Relaxed crystal structures

Nb5Al (Cmmm), relaxed in r2SCAN:
{"group": "Cmmm", "cell": {"a": 4.501, "b": 13.683, "c": 3.44}, "sites": [["Nb", "2a", 0, 0, 0], ["Nb", "4i", 0, 0.33, 0], ["Nb", "4j", 0, 0.1599, 0.5], ["Al", "2c", 0.5, 0, 0.5]]}

Sc2S (P4/nmm), relaxed in PBEsol:
{"group": "P4/nmm", "origin": 2, "cell": {"a": 3.6, "c": 9.251}, "sites": [["Sc", "2c", 0.25, 0.25, 0.0962], ["Sc", "2c", 0.25, 0.25, 0.6386], ["S", "2c", 0.25, 0.25, 0.3668]]}

Ti13In3 (Amm2), relaxed in r2SCAN:
{"group": "Amm2", "cell": {"a": 7.056, "b": 9.098, "c": 9.096}, "sites": [["Ti", "2a", 0, 0, 0], ["Ti", "2a", 0, 0, 0.4772], ["Ti", "2b", 0.5, 0, 0.4801], ["Ti", "4c", 0.2465, 0, 0.2473], ["Ti", "4d", 0, 0.2359, 0.2401], ["Ti", "4e", 0.5, 0.2422, 0.2365], ["Ti", "8f", 0.2469, 0.2425, 0.4855], ["In", "2b", 0.5, 0, 0.9972], ["In", "4c", 0.244, 0, 0.7364]]}

Ti13In3 (P-6m2), relaxed in r2SCAN:
{"group": "P-6m2", "cell": {"a": 5.9, "c": 9.547}, "sites": [["Ti", "1c", "1/3", "2/3", 0], ["In", "1d", "1/3", "2/3", 0.5], ["In", "2i", "2/3", "1/3", 0.2502], ["Ti", "3j", 0.8356, 0.1644, 0], ["Ti", "3k", 0.8336, 0.1664, 0.5], ["Ti", "6n", 0.1668, 0.8332, 0.2441]]}
